Relaxed surfaces of ZrSn2 (Fddd)

Miller indices refer to the conventional cell with roughly a = 5.7 Å, b = 9.6 Å, c = 10.0 Å. A slab's termination, or an adsorbate's site, needn't be the most stable one. Unless it was free, the lattice is the bulk crystal's, which may come from another functional.

A (131) slab (20 Sn and 10 Zr atoms), relaxed in r2SCAN:
30
Lattice="5.7325 0 0 -1.4934 8.8459 0 0 0 26.5016" pbc="T T F"
Sn 1.464 2.381 7.41
Sn 4.195 8.4 7.52
Zr 2.92 5.386 7.792
Sn 0.048 5.935 7.821
Sn 4.314 2.812 8.19
Zr 1.369 8.743 8.331
Sn 1.375 4.183 10.122
Zr 0.018 1.194 10.23
Sn 2.912 7.139 10.247
Zr 4.272 4.579 10.836
Sn 2.876 1.702 10.864
Sn 0.024 7.551 10.889
Sn 4.328 0.058 12.939
Sn 0.02 2.972 12.884
Zr 1.446 5.925 12.894
Zr 1.461 0.48 13.607
Sn 2.886 3.433 13.617
Sn 4.311 6.346 13.562
Sn 0.031 4.703 15.638
Sn 1.389 7.699 15.612
Zr 4.367 1.825 15.666
Zr 2.888 5.21 16.272
Sn 4.234 8.111 16.255
Sn 1.532 2.222 16.38
Zr 0.044 6.508 18.171
Sn 4.325 3.593 18.312
Sn 2.859 0.47 18.681
Zr -0.013 1.019 18.71
Sn 2.95 6.85 18.981
Sn 1.442 4.023 19.091

A (010) slab (12 Sn and 6 Zr atoms), relaxed in r2SCAN:
18
Lattice="5.6922 0 0 -2.8461 4.976 0 0 0 28.6367" pbc="T T F"
Sn -0.712 1.244 7.579
Zr 0.712 3.732 8.461
Sn 2.135 1.244 8.908
Sn -2.135 3.732 9.739
Zr -0.712 1.244 10.743
Sn 0.712 3.732 11.518
Sn 2.135 1.244 12.298
Zr -2.135 3.732 13.028
Sn -0.712 1.244 13.89
Sn 0.712 3.732 14.747
Zr 2.135 1.244 15.609
Sn -2.135 3.732 16.339
Sn -0.712 1.244 17.119
Zr 0.712 3.732 17.894
Sn 2.135 1.244 18.898
Sn -2.135 3.732 19.728
Zr -0.712 1.244 20.176
Sn 0.712 3.732 21.058

A (101) slab (20 Sn and 10 Zr atoms), relaxed in r2SCAN:
30
Lattice="5.7325 0 0 0 9.6579 0 0 0 24.8821" pbc="T T F"
Sn 1.362 1.828 7.392
Sn 4.228 7.83 7.392
Sn 4.03 4.225 7.459
Sn 1.164 5.433 7.459
Zr 4.261 1.193 7.673
Zr 1.395 8.465 7.673
Sn 2.856 2.828 9.94
Zr 0.032 3.611 9.901
Zr 2.898 6.047 9.901
Sn 5.723 6.83 9.94
Sn 0.091 0.427 10.002
Sn 2.958 9.231 10.002
Zr 1.473 1.221 12.441
Sn 4.34 2.028 12.441
Sn 1.473 4.394 12.441
Sn 4.34 5.264 12.441
Sn 1.473 7.63 12.441
Zr 4.34 8.437 12.441
Sn 2.855 0.427 14.88
Sn 0.09 2.828 14.942
Sn 2.956 6.83 14.942
Sn 5.721 9.231 14.88
Zr 2.914 3.611 14.982
Zr 0.048 6.047 14.982
Zr 4.418 1.193 17.209
Zr 1.552 8.465 17.209
Sn 4.649 4.225 17.423
Sn 1.783 5.433 17.423
Sn 1.585 1.828 17.49
Sn 4.451 7.83 17.49
